Relaxed crystal structures

RhInSn (I4/mmm), relaxed in r2SCAN:
{"group": "I4/mmm", "cell": {"a": 4.461, "c": 12.715}, "sites": [["Rh", "4e", 0, 0, 0.1243], ["In", "4c", 0, 0.5, 0], ["Sn", "4d", 0, 0.5, 0.25]]}

Rh3In7 (Im-3m), relaxed in r2SCAN:
{"group": "Im-3m", "cell": {"a": 9.416}, "sites": [["Rh", "12e", 0.3479, 0, 0], ["In", "12d", 0.25, 0, 0.5], ["In", "16f", 0.1592, 0.1592, 0.1592]]}

Rh3In3Sn4 (Im-3m), relaxed in r2SCAN:
{"group": "Im-3m", "cell": {"a": 9.408}, "sites": [["Rh", "12e", 0.3416, 0, 0], ["In", "12d", 0.25, 0, 0.5], ["Sn", "16f", 0.162, 0.162, 0.162]]}

Rh3In6Sn (R-3m), relaxed in r2SCAN:
{"group": "R-3m", "cell": {"a": 13.28, "c": 8.173}, "sites": [["Rh", "18h", 0.1145, -0.1145, 0.236], ["In", "18g", 0.253, 0, 0.5], ["In", "18h", -0.107, 0.107, 0.1038], ["Sn", "6c", 0, 0, 0.3217]]}

Rh3In5Sn2 (Fmmm), relaxed in r2SCAN:
{"group": "Fmmm", "cell": {"a": 13.326, "b": 13.26, "c": 9.406}, "sites": [["Rh", "8i", 0, 0, 0.3455], ["Rh", "16o", 0.1762, 0.1693, 0], ["In", "16o", 0.1222, 0.3722, 0], ["In", "8f", 0.25, 0.25, 0.25], ["In", "16m", 0, 0.1625, 0.1588], ["Sn", "16n", 0.1596, 0, 0.1626]]}

RhSn (Pnma), no spin, relaxed in r2SCAN:
{"group": "Pnma", "cell": {"a": 5.823, "b": 3.919, "c": 6.569}, "sites": [["Rh", "4c", 0.008, 0.25, 0.2188], ["Sn", "4c", 0.2115, 0.25, 0.5886]]}
